Relaxed structures from a DFT study of these cases:
- MoOCl4 adsorbed on bare Co(0001)
- the reaction MoOCl4 → MoOCl3* + Cl* on bare Co(0001)
- the reaction MoOCl4 → MoCl4* + O* on bare Co(0001)

They can include metastable forms and reference structures, such as a clean host or a free molecule. Learned potentials proposed many of the starting structures, and made any amorphous part.

A slab (Cl4Co64MoO, net moment 113.7 μB), relaxed in r2SCAN+rVV10 with the first 32 atoms held:
70
Lattice="9.8533 0 0 -4.9267 8.5332 0 0 0 25" pbc="T T F"
Co 0 1.422 6
Co 2.463 1.422 6
Co 4.927 1.422 6
Co 7.39 1.422 6
Co -1.232 3.556 6
Co 1.232 3.556 6
Co 3.695 3.556 6
Co 6.158 3.556 6
Co -2.463 5.689 6
Co 0 5.689 6
Co 2.463 5.689 6
Co 4.927 5.689 6
Co -3.695 7.822 6
Co -1.232 7.822 6
Co 1.232 7.822 6
Co 3.695 7.822 6
Co 1.232 0.711 8.001
Co 3.695 0.711 8.001
Co 6.158 0.711 8.001
Co 8.622 0.711 8.001
Co 0 2.844 8.001
Co 2.463 2.844 8.001
Co 4.927 2.844 8.001
Co 7.39 2.844 8.001
Co -1.232 4.978 8.001
Co 1.232 4.978 8.001
Co 3.695 4.978 8.001
Co 6.158 4.978 8.001
Co -2.463 7.111 8.001
Co 0 7.111 8.001
Co 2.463 7.111 8.001
Co 4.927 7.111 8.001
Co -0.014 1.405 10.044
Co 2.456 1.443 10.05
Co 4.925 1.427 10.024
Co 4.922 5.687 10.045
Co -3.692 7.821 10.05
Co 7.397 1.431 10.094
Co -1.241 3.565 10.065
Co 1.242 3.565 10.068
Co 3.68 3.554 10.058
Co 6.173 3.565 10.071
Co -2.496 5.71 10.059
Co 0.006 5.684 10.104
Co 2.45 5.685 10.073
Co -1.238 7.805 10.065
Co 1.217 7.826 10.063
Co 3.679 7.834 10.055
Co 1.249 0.678 11.933
Co 3.693 0.706 11.94
Co 6.123 0.73 11.948
Co 0.02 2.8 11.947
Co 4.921 2.846 11.946
Co 3.726 4.981 11.948
Co 4.899 7.131 11.946
Co -1.28 5.01 11.955
Co 6.116 4.955 12.044
Co 2.471 7.119 11.974
Co 8.638 0.727 12.076
Co 2.497 2.82 12.073
Co 7.391 2.827 12.077
Co 1.255 5.021 12.146
Co -2.468 7.14 12.054
Co 0.018 7.14 12.05
O 1.178 3.409 13.432
Cl -2.618 5.696 14.009
Mo -0.423 4.211 14.121
Cl 8.139 2.059 14.173
Cl 0.828 6.368 14.185
Cl -0.622 4.265 16.42

A slab (Cl4Co64MoO, net moment 115.7 μB), relaxed in r2SCAN+rVV10 with the first 32 atoms held:
70
Lattice="9.8533 0 0 -4.9267 8.5332 0 0 0 25" pbc="T T F"
Co 0 1.422 6
Co 2.463 1.422 6
Co 4.927 1.422 6
Co 7.39 1.422 6
Co -1.232 3.556 6
Co 1.232 3.556 6
Co 3.695 3.556 6
Co 6.158 3.556 6
Co -2.463 5.689 6
Co 0 5.689 6
Co 2.463 5.689 6
Co 4.927 5.689 6
Co -3.695 7.822 6
Co -1.232 7.822 6
Co 1.232 7.822 6
Co 3.695 7.822 6
Co 1.232 0.711 8.001
Co 3.695 0.711 8.001
Co 6.158 0.711 8.001
Co 8.622 0.711 8.001
Co 0 2.844 8.001
Co 2.463 2.844 8.001
Co 4.927 2.844 8.001
Co 7.39 2.844 8.001
Co -1.232 4.978 8.001
Co 1.232 4.978 8.001
Co 3.695 4.978 8.001
Co 6.158 4.978 8.001
Co -2.463 7.111 8.001
Co 0 7.111 8.001
Co 2.463 7.111 8.001
Co 4.927 7.111 8.001
Co 7.385 1.416 10.049
Co -1.245 3.562 10.034
Co 1.224 3.559 10.025
Co -2.492 5.683 10.046
Co -0.014 1.416 10.071
Co 2.462 1.41 10.059
Co 4.913 1.428 10.051
Co 3.695 3.561 10.066
Co 6.147 3.562 10.085
Co -0.02 5.704 10.057
Co 2.474 5.695 10.058
Co 4.929 5.694 10.099
Co -3.704 7.837 10.095
Co -1.226 7.824 10.071
Co 1.22 7.809 10.074
Co 3.681 7.826 10.074
Co 6.154 0.722 11.944
Co -0.018 2.88 11.948
Co 2.435 2.855 11.932
Co 1.219 4.983 11.94
Co 3.717 0.712 12.006
Co 8.595 0.721 12.026
Co 1.227 0.807 12.029
Co 4.929 2.824 12.017
Co 7.408 2.834 11.956
Co -1.257 4.968 11.957
Co 3.676 4.956 12.024
Co -2.478 7.061 12.014
Co 2.44 7.077 12.025
Co 4.922 7.117 12.04
Co 6.146 4.972 12.107
Co 0.025 7.079 12.063
Cl 4.805 4.12 13.888
O 1.282 0.92 14.033
Mo -3.565 7.731 14.137
Cl 3.732 7.763 14.072
Cl -1.043 7.918 14.076
Cl -3.462 6.362 15.973

A slab (Cl4Co64MoO, net moment 115.8 μB), relaxed in r2SCAN+rVV10 with the first 32 atoms held:
70
Lattice="9.8533 0 0 -4.9267 8.5332 0 0 0 25" pbc="T T F"
Co 0 1.422 6
Co 2.463 1.422 6
Co 4.927 1.422 6
Co 7.39 1.422 6
Co -1.232 3.556 6
Co 1.232 3.556 6
Co 3.695 3.556 6
Co 6.158 3.556 6
Co -2.463 5.689 6
Co 0 5.689 6
Co 2.463 5.689 6
Co 4.927 5.689 6
Co -3.695 7.822 6
Co -1.232 7.822 6
Co 1.232 7.822 6
Co 3.695 7.822 6
Co 1.232 0.711 8.001
Co 3.695 0.711 8.001
Co 6.158 0.711 8.001
Co 8.622 0.711 8.001
Co 0 2.844 8.001
Co 2.463 2.844 8.001
Co 4.927 2.844 8.001
Co 7.39 2.844 8.001
Co -1.232 4.978 8.001
Co 1.232 4.978 8.001
Co 3.695 4.978 8.001
Co 6.158 4.978 8.001
Co -2.463 7.111 8.001
Co 0 7.111 8.001
Co 2.463 7.111 8.001
Co 4.927 7.111 8.001
Co 0.006 1.447 10.034
Co 7.375 1.426 10.031
Co -2.474 5.687 10.046
Co 2.46 1.423 10.051
Co 4.901 1.439 10.062
Co -1.226 3.549 10.088
Co 1.214 3.561 10.067
Co 3.693 3.572 10.062
Co 6.151 3.56 10.073
Co -0.01 5.698 10.051
Co 2.466 5.702 10.096
Co 4.921 5.694 10.103
Co -3.723 7.818 10.057
Co -1.234 7.831 10.058
Co 1.244 7.822 10.076
Co 3.681 7.796 10.063
Co 8.64 0.691 11.915
Co 6.121 0.75 11.948
Co -2.456 7.13 11.948
Co 1.222 0.715 11.958
Co 3.656 0.707 12.008
Co 4.925 2.841 12.02
Co 7.398 2.85 11.996
Co 2.44 2.853 11.958
Co 3.671 4.945 12.045
Co -1.237 5.002 11.971
Co 1.229 4.97 11.966
Co 6.19 4.977 12.006
Co -0.01 7.103 11.984
Co -0.003 2.816 12.103
Co 2.42 7.133 12.109
Co 4.933 7.156 12.096
Cl 4.992 5.601 13.871
Mo 7.876 0.672 14.149
Cl 5.403 1.542 14.109
Cl -1.427 3.141 14.138
Cl 1.793 7.064 14.366
O 9.199 0.275 15.089

A slab (Cl4Co64MoO, net moment 113.6 μB), relaxed in r2SCAN+rVV10 with the first 32 atoms held:
70
Lattice="9.8533 0 0 -4.9267 8.5332 0 0 0 25" pbc="T T F"
Co 0 1.422 6
Co 2.463 1.422 6
Co 4.927 1.422 6
Co 7.39 1.422 6
Co -1.232 3.556 6
Co 1.232 3.556 6
Co 3.695 3.556 6
Co 6.158 3.556 6
Co -2.463 5.689 6
Co 0 5.689 6
Co 2.463 5.689 6
Co 4.927 5.689 6
Co -3.695 7.822 6
Co -1.232 7.822 6
Co 1.232 7.822 6
Co 3.695 7.822 6
Co 1.232 0.711 8.001
Co 3.695 0.711 8.001
Co 6.158 0.711 8.001
Co 8.622 0.711 8.001
Co 0 2.844 8.001
Co 2.463 2.844 8.001
Co 4.927 2.844 8.001
Co 7.39 2.844 8.001
Co -1.232 4.978 8.001
Co 1.232 4.978 8.001
Co 3.695 4.978 8.001
Co 6.158 4.978 8.001
Co -2.463 7.111 8.001
Co 0 7.111 8.001
Co 2.463 7.111 8.001
Co 4.927 7.111 8.001
Co 2.449 1.418 10.041
Co 4.921 1.438 10.043
Co 7.394 1.418 10.04
Co -1.248 3.567 10.04
Co 1.237 3.566 10.04
Co -1.24 7.815 10.045
Co 1.229 7.815 10.045
Co -0.005 1.415 10.074
Co 3.702 3.555 10.089
Co 6.14 3.555 10.089
Co -2.475 5.694 10.076
Co -0.005 5.676 10.073
Co 2.464 5.693 10.075
Co 4.92 5.704 10.088
Co -3.683 7.829 10.07
Co 3.671 7.83 10.07
Co 3.688 0.714 11.946
Co 6.155 0.715 11.945
Co 2.427 2.804 11.941
Co 7.417 2.804 11.939
Co -0.003 2.875 11.939
Co -0.005 7.132 11.943
Co 1.225 0.716 12.048
Co 8.62 0.715 12.048
Co -1.228 4.96 12.021
Co 1.219 4.962 12.023
Co -2.435 7.115 12.024
Co 2.425 7.116 12.023
Co 4.923 7.17 11.966
Co 4.923 2.795 12.12
Co 3.677 4.966 12.08
Co 6.169 4.964 12.083
O 4.921 4.141 13.482
Cl -0.008 0.022 14.054
Cl -2.436 5.944 14.121
Cl 2.422 5.938 14.119
Mo 4.92 5.92 14.213
Cl 4.918 6.089 16.515

A slab (Cl4Co64MoO, net moment 115.7 μB), relaxed in r2SCAN+rVV10 with the first 32 atoms held:
70
Lattice="9.8533 0 0 -4.9267 8.5332 0 0 0 25" pbc="T T F"
Co 0 1.422 6
Co 2.463 1.422 6
Co 4.927 1.422 6
Co 7.39 1.422 6
Co -1.232 3.556 6
Co 1.232 3.556 6
Co 3.695 3.556 6
Co 6.158 3.556 6
Co -2.463 5.689 6
Co 0 5.689 6
Co 2.463 5.689 6
Co 4.927 5.689 6
Co -3.695 7.822 6
Co -1.232 7.822 6
Co 1.232 7.822 6
Co 3.695 7.822 6
Co 1.232 0.711 8.001
Co 3.695 0.711 8.001
Co 6.158 0.711 8.001
Co 8.622 0.711 8.001
Co 0 2.844 8.001
Co 2.463 2.844 8.001
Co 4.927 2.844 8.001
Co 7.39 2.844 8.001
Co -1.232 4.978 8.001
Co 1.232 4.978 8.001
Co 3.695 4.978 8.001
Co 6.158 4.978 8.001
Co -2.463 7.111 8.001
Co 0 7.111 8.001
Co 2.463 7.111 8.001
Co 4.927 7.111 8.001
Co 4.913 1.428 10.034
Co 7.382 1.425 10.025
Co 3.667 3.551 10.048
Co -1.237 7.816 10.049
Co 0.001 1.428 10.067
Co 2.453 1.429 10.086
Co -1.221 3.562 10.058
Co 1.234 3.561 10.099
Co 6.138 3.571 10.057
Co -2.474 5.676 10.074
Co -0.014 5.692 10.073
Co 2.455 5.704 10.095
Co 4.933 5.69 10.071
Co -3.709 7.828 10.051
Co 1.219 7.815 10.071
Co 3.694 7.81 10.059
Co 6.141 0.746 11.949
Co 8.594 0.721 11.932
Co 7.378 2.848 11.939
Co -2.468 7.121 11.944
Co 1.235 0.69 12.018
Co 3.713 0.701 11.956
Co -0.019 2.822 12.024
Co 4.902 2.833 11.956
Co -1.256 4.943 12.027
Co 3.681 4.928 12.018
Co 1.226 4.983 12.038
Co -0.027 7.12 12.024
Co 4.948 7.112 12.006
Co 2.459 7.207 12.03
Co 2.451 2.839 12.109
Co 6.184 4.945 12.059
Cl 1.111 1.986 13.889
O 2.513 7.318 14.035
Cl 0.03 5.631 14.073
Mo 2.581 5.595 14.137
Cl 5.107 5.776 14.069
Cl 2.69 4.231 15.977

A slab (Cl4Co64MoO, net moment 115.9 μB), relaxed in r2SCAN+rVV10 with the first 32 atoms held:
70
Lattice="9.8533 0 0 -4.9267 8.5332 0 0 0 25" pbc="T T F"
Co 0 1.422 6
Co 2.463 1.422 6
Co 4.927 1.422 6
Co 7.39 1.422 6
Co -1.232 3.556 6
Co 1.232 3.556 6
Co 3.695 3.556 6
Co 6.158 3.556 6
Co -2.463 5.689 6
Co 0 5.689 6
Co 2.463 5.689 6
Co 4.927 5.689 6
Co -3.695 7.822 6
Co -1.232 7.822 6
Co 1.232 7.822 6
Co 3.695 7.822 6
Co 1.232 0.711 8.001
Co 3.695 0.711 8.001
Co 6.158 0.711 8.001
Co 8.622 0.711 8.001
Co 0 2.844 8.001
Co 2.463 2.844 8.001
Co 4.927 2.844 8.001
Co 7.39 2.844 8.001
Co -1.232 4.978 8.001
Co 1.232 4.978 8.001
Co 3.695 4.978 8.001
Co 6.158 4.978 8.001
Co -2.463 7.111 8.001
Co 0 7.111 8.001
Co 2.463 7.111 8.001
Co 4.927 7.111 8.001
Co 2.455 1.416 10.03
Co 7.39 1.417 10.05
Co 3.716 3.557 10.035
Co 1.22 7.823 10.047
Co 0.002 1.443 10.076
Co 4.92 1.438 10.089
Co 6.15 3.545 10.067
Co -1.223 3.561 10.098
Co 1.196 3.565 10.065
Co -2.455 5.687 10.063
Co -0.002 5.691 10.104
Co 2.441 5.675 10.058
Co 4.92 5.695 10.052
Co -3.697 7.8 10.061
Co -1.236 7.823 10.073
Co 3.696 7.825 10.056
Co 1.245 0.666 11.947
Co 2.452 2.877 11.913
Co 2.481 7.112 11.949
Co 3.701 0.721 11.995
Co 6.175 0.7 11.971
Co 8.607 0.712 11.982
Co 7.381 2.853 11.966
Co -1.274 4.979 12.047
Co 3.691 4.972 11.96
Co 6.151 4.959 11.958
Co -2.47 7.118 12.02
Co 0.013 7.145 12.007
Co 4.901 7.086 12.006
Co -0.004 2.801 12.115
Co 4.895 2.86 12.106
Co 1.272 4.967 12.101
Cl -0.048 5.802 13.873
Cl 4.472 1.467 14.139
Cl -3.359 8.184 14.103
Mo 2.061 2.231 14.151
Cl -0.37 2.303 14.371
O 2.385 3.577 15.086

A slab (Cl4Co64MoO, net moment 116 μB), relaxed in r2SCAN+rVV10 with the first 32 atoms held:
70
Lattice="9.8533 0 0 -4.9267 8.5332 0 0 0 25" pbc="T T F"
Co 0 1.422 6
Co 2.463 1.422 6
Co 4.927 1.422 6
Co 7.39 1.422 6
Co -1.232 3.556 6
Co 1.232 3.556 6
Co 3.695 3.556 6
Co 6.158 3.556 6
Co -2.463 5.689 6
Co 0 5.689 6
Co 2.463 5.689 6
Co 4.927 5.689 6
Co -3.695 7.822 6
Co -1.232 7.822 6
Co 1.232 7.822 6
Co 3.695 7.822 6
Co 1.232 0.711 8.001
Co 3.695 0.711 8.001
Co 6.158 0.711 8.001
Co 8.622 0.711 8.001
Co 0 2.844 8.001
Co 2.463 2.844 8.001
Co 4.927 2.844 8.001
Co 7.39 2.844 8.001
Co -1.232 4.978 8.001
Co 1.232 4.978 8.001
Co 3.695 4.978 8.001
Co 6.158 4.978 8.001
Co -2.463 7.111 8.001
Co 0 7.111 8.001
Co 2.463 7.111 8.001
Co 4.927 7.111 8.001
Co -0.007 1.419 10.027
Co 1.224 3.561 10.044
Co -3.722 7.812 10.032
Co -1.214 7.823 10.047
Co 2.472 1.407 10.053
Co 4.923 1.412 10.089
Co 7.375 1.43 10.06
Co 6.148 3.544 10.082
Co -1.237 3.556 10.077
Co 3.704 3.558 10.055
Co -2.462 5.675 10.081
Co -0.003 5.698 10.078
Co 2.458 5.675 10.061
Co 4.921 5.702 10.078
Co 1.222 7.825 10.075
Co 3.695 7.811 10.061
Co 8.617 0.712 11.947
Co 0.034 2.786 11.943
Co 2.44 2.855 11.943
Co 2.463 7.123 11.948
Co -2.475 7.165 11.94
Co 1.23 0.705 11.956
Co 6.192 0.702 12.044
Co 4.879 2.837 12.005
Co 7.42 2.85 12.043
Co 1.244 4.966 12.009
Co 3.678 4.967 12.014
Co -0.013 7.107 12.036
Co 3.642 0.696 12.07
Co -1.185 4.935 12.113
Co 6.118 4.933 12.064
Co 4.934 7.129 12.073
O 7.36 4.307 13.493
Cl 4.94 1.456 13.875
Mo -2.508 6.15 13.997
Cl 4.84 5.901 14.129
Cl -0.01 5.94 14.154
Cl -2.554 7.665 15.701

A slab (Cl4Co64MoO, net moment 118.2 μB), relaxed in r2SCAN+rVV10 with the first 32 atoms held:
70
Lattice="9.8533 0 0 -4.9267 8.5332 0 0 0 25" pbc="T T F"
Co 0 1.422 6
Co 2.463 1.422 6
Co 4.927 1.422 6
Co 7.39 1.422 6
Co -1.232 3.555 6
Co 1.232 3.555 6
Co 3.695 3.555 6
Co 6.158 3.555 6
Co -2.463 5.689 6
Co 0 5.689 6
Co 2.463 5.689 6
Co 4.927 5.689 6
Co -3.695 7.822 6
Co -1.232 7.822 6
Co 1.232 7.822 6
Co 3.695 7.822 6
Co 1.232 0.711 8.001
Co 3.695 0.711 8.001
Co 6.158 0.711 8.001
Co 8.622 0.711 8.001
Co 0 2.844 8.001
Co 2.463 2.844 8.001
Co 4.927 2.844 8.001
Co 7.39 2.844 8.001
Co -1.232 4.978 8.001
Co 1.232 4.978 8.001
Co 3.695 4.978 8.001
Co 6.158 4.978 8.001
Co -2.463 7.111 8.001
Co 0 7.111 8.001
Co 2.463 7.111 8.001
Co 4.927 7.111 8.001
Co 2.461 1.421 10.035
Co 4.926 1.423 10.035
Co -1.234 3.518 10.024
Co 3.696 3.558 10.035
Co 0.035 5.709 10.027
Co 3.689 7.825 10.015
Co -0.003 1.42 10.051
Co 7.375 1.437 10.068
Co 1.212 3.568 10.072
Co 6.169 3.584 10.111
Co -2.516 5.719 10.087
Co 2.462 5.69 10.051
Co 4.922 5.693 10.091
Co -3.7 7.824 10.09
Co -1.249 7.797 10.111
Co 1.211 7.829 10.065
Co -1.185 4.95 11.816
Co 2.472 2.84 11.945
Co 2.469 7.134 11.947
Co 1.244 0.725 11.954
Co 3.694 0.734 11.956
Co 6.153 0.713 11.967
Co 8.606 0.697 11.957
Co 0.008 2.805 12.028
Co 4.905 2.831 11.957
Co 1.271 4.989 12.041
Co 3.691 4.964 11.95
Co 7.383 2.852 12.072
Co -0.011 7.11 12.079
Co 4.919 7.118 12.06
Co 6.182 4.925 12.25
Co -2.407 7.119 12.254
O 6.021 6.477 13.335
Mo -0.502 4.533 13.994
Cl 0.157 2.183 14.29
Cl 7.037 3.697 14.319
Cl 1.858 5.098 14.314
Cl -0.911 6.962 14.32

A slab (Cl4Co64MoO, net moment 118.1 μB), relaxed in r2SCAN+rVV10 with the first 32 atoms held:
70
Lattice="9.8533 0 0 -4.9267 8.5332 0 0 0 25" pbc="T T F"
Co 0 1.422 6
Co 2.463 1.422 6
Co 4.927 1.422 6
Co 7.39 1.422 6
Co -1.232 3.556 6
Co 1.232 3.556 6
Co 3.695 3.556 6
Co 6.158 3.556 6
Co -2.463 5.689 6
Co 0 5.689 6
Co 2.463 5.689 6
Co 4.927 5.689 6
Co -3.695 7.822 6
Co -1.232 7.822 6
Co 1.232 7.822 6
Co 3.695 7.822 6
Co 1.232 0.711 8.001
Co 3.695 0.711 8.001
Co 6.158 0.711 8.001
Co 8.622 0.711 8.001
Co 0 2.844 8.001
Co 2.463 2.844 8.001
Co 4.927 2.844 8.001
Co 7.39 2.844 8.001
Co -1.232 4.978 8.001
Co 1.232 4.978 8.001
Co 3.695 4.978 8.001
Co 6.158 4.978 8.001
Co -2.463 7.111 8.001
Co 0 7.111 8.001
Co 2.463 7.111 8.001
Co 4.927 7.111 8.001
Co -0.009 1.367 9.998
Co 4.932 1.416 10.046
Co 3.702 3.549 10.043
Co -1.263 3.573 10.006
Co 1.277 3.597 10.021
Co -1.239 7.82 10.05
Co 1.233 7.831 10.038
Co 2.457 1.432 10.069
Co 7.414 1.433 10.085
Co 6.159 3.572 10.085
Co -2.464 5.699 10.123
Co 0.007 5.669 10.064
Co 2.45 5.697 10.065
Co 4.941 5.697 10.072
Co -3.688 7.811 10.108
Co 3.696 7.823 10.078
Co 0.021 2.823 11.756
Co 3.681 4.962 11.925
Co 0.006 7.095 11.945
Co 1.241 0.739 11.996
Co 3.719 0.705 11.996
Co 6.168 0.718 11.958
Co 2.478 2.839 12.033
Co 4.924 2.833 11.952
Co 7.389 2.867 12.047
Co -1.206 4.947 12.006
Co 2.437 7.108 11.958
Co 8.633 0.71 12.11
Co 1.236 4.969 12.138
Co -2.403 7.134 12.109
Co 4.868 7.106 12.101
Co 6.145 4.944 12.172
O -3.687 6.497 13.253
Mo 0.043 2.782 13.964
Cl 2.23 1.561 14.102
Cl -2.088 3.959 14.22
Cl 8.771 0.724 14.497
Cl 1.208 4.812 14.522

A slab (Cl4Co64MoO, net moment 113.2 μB), relaxed in r2SCAN+rVV10 with the first 32 atoms held:
70
Lattice="9.8533 0 0 -4.9267 8.5332 0 0 0 25" pbc="T T F"
Co 0 1.422 6
Co 2.463 1.422 6
Co 4.927 1.422 6
Co 7.39 1.422 6
Co -1.232 3.555 6
Co 1.232 3.555 6
Co 3.695 3.555 6
Co 6.158 3.555 6
Co -2.463 5.689 6
Co 0 5.689 6
Co 2.463 5.689 6
Co 4.927 5.689 6
Co -3.695 7.822 6
Co -1.232 7.822 6
Co 1.232 7.822 6
Co 3.695 7.822 6
Co 1.232 0.711 8.001
Co 3.695 0.711 8.001
Co 6.158 0.711 8.001
Co 8.622 0.711 8.001
Co 0 2.844 8.001
Co 2.463 2.844 8.001
Co 4.927 2.844 8.001
Co 7.39 2.844 8.001
Co -1.232 4.978 8.001
Co 1.232 4.978 8.001
Co 3.695 4.978 8.001
Co 6.158 4.978 8.001
Co -2.463 7.111 8.001
Co 0 7.111 8.001
Co 2.463 7.111 8.001
Co 4.927 7.111 8.001
Co -0.011 1.423 10.043
Co 7.374 1.417 10.043
Co -1.233 3.563 10.05
Co 2.458 5.705 10.045
Co -3.725 7.841 10.016
Co -1.221 7.835 10.045
Co 2.449 1.427 10.088
Co 4.939 1.42 10.054
Co 1.236 3.56 10.052
Co 3.678 3.557 10.059
Co 6.141 3.569 10.063
Co -2.462 5.658 10.054
Co -0.016 5.704 10.077
Co 4.95 5.706 10.093
Co 1.223 7.822 10.112
Co 3.687 7.812 10.095
Co 7.39 2.818 11.941
Co 1.227 4.962 11.947
Co -2.483 7.117 11.856
Co 1.186 0.746 12.023
Co 6.174 0.717 12.04
Co 8.604 0.728 11.955
Co 3.714 0.767 11.989
Co -0.003 2.853 11.951
Co 4.928 2.859 11.963
Co 3.703 4.997 11.952
Co 2.477 7.075 12.05
Co 2.468 2.863 12.06
Co -1.212 4.944 12.05
Co 6.165 4.938 12.077
Co -0.056 7.101 12.103
Co 4.909 7.094 12.098
O -3.546 7.889 13.372
Cl 1.037 7.827 14.031
Cl 3.383 1.723 14.115
Cl -2.217 5.295 14.123
Mo -1.748 7.764 14.129
Cl -1.8 7.71 16.439
